Relaxed structures from a DFT study of the gas-phase reaction Hf(CH3O)(MeCp)2(CH3) + SiH3OH → Hf(OSiH3)(CH3O)(MeCp)2 + CH4; second reactant: a molecular model of a lone silanol, in its smallest model, surface modeled: silica

They can include metastable forms and fragments. Learned potentials proposed many of the starting structures.

A free molecule (13 C, 20 H, 1 Hf, 2 O and 1 Si atoms, singlet), relaxed in ωB97X-D3(BJ):
37
pbc="F F F"
Hf 0.155 0.103 0.421
C -1.067 -3.219 0.288
H -2.123 -2.964 0.112
H -0.549 -3.218 -0.683
H -1.031 -4.241 0.7
C -0.426 -2.243 1.232
C 0.975 -2.054 1.426
H 1.764 -2.572 0.88
C 1.162 -1.066 2.42
H 2.121 -0.677 2.758
C -0.112 -0.598 2.818
H -0.309 0.167 3.569
C -1.09 -1.342 2.094
H -2.172 -1.237 2.183
C -1.729 0.848 -2.534
H -1.949 -0.228 -2.564
H -2.581 1.391 -2.974
H -0.849 1.032 -3.166
C -1.488 1.315 -1.128
C -2.192 0.891 0.03
H -3.004 0.163 0.045
C -1.701 1.627 1.147
H -2.057 1.547 2.174
C -0.662 2.464 0.691
H -0.058 3.131 1.306
C -0.525 2.263 -0.712
H 0.205 2.745 -1.362
C 2.765 2.005 0.193
H 2.203 2.958 0.164
H 3.535 2.091 0.981
H 3.282 1.89 -0.777
O 1.93 0.919 0.436
O 0.36 -0.899 -1.305
Si 1.518 -0.778 -2.429
H 2.807 -1.364 -1.962
H 1.782 0.644 -2.802
H 1.109 -1.495 -3.671
